Relaxed surfaces of AuAlO2 (R-3m)

Miller indices refer to the conventional cell with roughly a = 2.9 Å, c = 18.1 Å. A slab's termination, or an adsorbate's site, needn't be the most stable one. Unless it was free, the lattice is the bulk crystal's, which may come from another functional.

A (01-12) slab (3 Al, 3 Au and 6 O atoms), relaxed in RPBE:
12
Lattice="2.9595 0 0 0 6.4449 0 0 0 20.3042" pbc="T T F"
O 0 3.085 7.206
Au 0 5.184 7.572
Al 1.48 2.133 7.811
O 0 0.823 8.15
O 1.48 2.338 9.687
Al 0 1.184 10.152
Au 1.48 4.406 10.152
O 1.48 0.03 10.618
O 0 1.545 12.154
Al 1.48 0.235 12.493
Au 0 3.629 12.733
O 0 5.727 13.098

A (01-12) slab with O added as an adsorbate (6 Al, 6 Au and 13 O atoms), relaxed in RPBE with the first 14 atoms held:
25
Lattice="5.919 0 0 0 6.4449 0 0 0 20.3042" pbc="T T F"
O 0 3.085 5.956
O 2.959 3.085 5.956
Au 0 5.184 6.322
Au 2.959 5.184 6.322
Al 1.48 2.133 6.561
Al 4.439 2.133 6.561
O 0 0.823 6.9
O 2.959 0.823 6.9
O 1.48 2.338 8.437
O 4.439 2.338 8.437
Al 0 1.184 8.902
Al 2.959 1.184 8.902
Au 1.48 4.406 8.902
Au 4.439 4.406 8.902
O 1.482 0.022 9.403
O 4.437 0.022 9.402
O 0 1.535 10.798
O 2.959 1.628 10.868
Al 1.533 0.371 11.27
Al 4.386 0.372 11.269
Au 2.961 3.737 11.487
Au 5.917 3.318 11.892
O 2.959 5.833 11.877
O 0 6.136 12.144
O 0.002 4.946 13.041

A (01-12) slab with O added as an adsorbate (6 Al, 6 Au and 13 O atoms, net moment 1.2 μB), relaxed in RPBE with the first 14 atoms held:
25
Lattice="5.919 0 0 0 6.4449 0 0 0 20.3042" pbc="T T F"
O 0 3.085 5.956
O 2.959 3.085 5.956
Au 0 5.184 6.322
Au 2.959 5.184 6.322
Al 1.48 2.133 6.561
Al 4.439 2.133 6.561
O 0 0.823 6.9
O 2.959 0.823 6.9
O 1.48 2.338 8.437
O 4.439 2.338 8.437
Al 0 1.184 8.902
Al 2.959 1.184 8.902
Au 1.48 4.406 8.902
Au 4.439 4.406 8.902
O 4.44 0.007 9.313
O 1.48 0.023 9.36
O 3.015 1.548 10.829
O 5.862 1.551 10.825
Al 4.442 0.208 11.21
Au 2.98 3.59 11.442
Au 5.903 3.591 11.445
Al 1.484 0.347 11.515
O 2.988 5.647 11.764
O 5.898 5.654 11.771
O 1.505 1.303 13.077

A (01-12) slab with O added as an adsorbate (6 Al, 6 Au and 13 O atoms), relaxed in RPBE with the first 14 atoms held:
25
Lattice="5.919 0 0 0 6.4449 0 0 0 20.3042" pbc="T T F"
O 0 3.085 5.956
O 2.959 3.085 5.956
Au 0 5.184 6.322
Au 2.959 5.184 6.322
Al 1.48 2.133 6.561
Al 4.439 2.133 6.561
O 0 0.823 6.9
O 2.959 0.823 6.9
O 1.48 2.338 8.437
O 4.439 2.338 8.437
Al 0 1.184 8.902
Al 2.959 1.184 8.902
Au 1.48 4.406 8.902
Au 4.439 4.406 8.902
O 4.44 0.024 9.341
O 1.481 0.038 9.407
O 3.017 1.561 10.87
O 5.865 1.56 10.868
Al 4.441 0.243 11.218
Al 1.48 0.323 11.31
Au 3.097 3.629 11.527
Au 5.787 3.63 11.531
O 2.977 5.741 11.835
O 5.902 5.745 11.841
O 1.487 3.048 12.659

A (01-12) slab with O added as an adsorbate (6 Al, 6 Au and 13 O atoms), relaxed in RPBE with the first 14 atoms held:
25
Lattice="5.919 0 0 0 6.4449 0 0 0 20.3042" pbc="T T F"
O 0 3.085 5.956
O 2.959 3.085 5.956
Au 0 5.184 6.322
Au 2.959 5.184 6.322
Al 1.48 2.133 6.561
Al 4.439 2.133 6.561
O 0 0.823 6.9
O 2.959 0.823 6.9
O 1.48 2.338 8.437
O 4.439 2.338 8.437
Al 0 1.184 8.902
Al 2.959 1.184 8.902
Au 1.48 4.406 8.902
Au 4.439 4.406 8.902
O 1.495 0.034 9.423
O 4.436 0.029 9.359
O 5.887 1.517 10.833
O 2.974 1.597 10.922
Al 4.419 0.317 11.222
Al 1.544 0.341 11.37
Au 0.005 3.519 11.505
Au 2.986 3.679 11.475
O 5.86 5.619 11.766
O 3.031 5.743 11.805
O 0.55 0.03 12.913

A (01-12) slab with O added as an adsorbate (6 Al, 6 Au and 13 O atoms), relaxed in RPBE with the first 14 atoms held:
25
Lattice="5.919 0 0 0 6.4449 0 0 0 20.3042" pbc="T T F"
O 0 3.085 5.956
O 2.959 3.085 5.956
Au 0 5.184 6.322
Au 2.959 5.184 6.322
Al 1.48 2.133 6.561
Al 4.439 2.133 6.561
O 0 0.823 6.9
O 2.959 0.823 6.9
O 1.48 2.338 8.437
O 4.439 2.338 8.437
Al 0 1.184 8.902
Al 2.959 1.184 8.902
Au 1.48 4.406 8.902
Au 4.439 4.406 8.902
O 4.44 0.009 9.365
O 1.461 0.061 9.471
O 5.577 1.665 10.754
O 3.009 1.569 10.858
Al 4.42 0.245 11.254
Al 1.591 0.345 11.383
Au 3.102 3.66 11.475
O 0.581 1.949 11.913
O 3.016 5.766 11.938
O 0.033 5.968 11.974
Au 0.28 3.968 12.064

A (01-12) slab with Cl added as an adsorbate (6 Al, 6 Au, 1 Cl and 12 O atoms, net moment 0.4 μB), relaxed in RPBE with the first 14 atoms held:
25
Lattice="5.919 0 0 0 6.4449 0 0 0 20.3042" pbc="T T F"
O 0 3.085 5.956
O 2.959 3.085 5.956
Au 0 5.184 6.322
Au 2.959 5.184 6.322
Al 1.48 2.133 6.561
Al 4.439 2.133 6.561
O 0 0.823 6.9
O 2.959 0.823 6.9
O 1.48 2.338 8.437
O 4.439 2.338 8.437
Al 0 1.184 8.902
Al 2.959 1.184 8.902
Au 1.48 4.406 8.902
Au 4.439 4.406 8.902
O 1.48 0.023 9.347
O 4.439 0.011 9.305
O 3.005 1.546 10.837
O 5.873 1.546 10.837
Al 4.439 0.208 11.202
Au 2.978 3.599 11.439
Au 5.9 3.598 11.439
Al 1.479 0.349 11.536
O 2.985 5.654 11.744
O 5.893 5.654 11.745
Cl 1.477 1.373 13.523
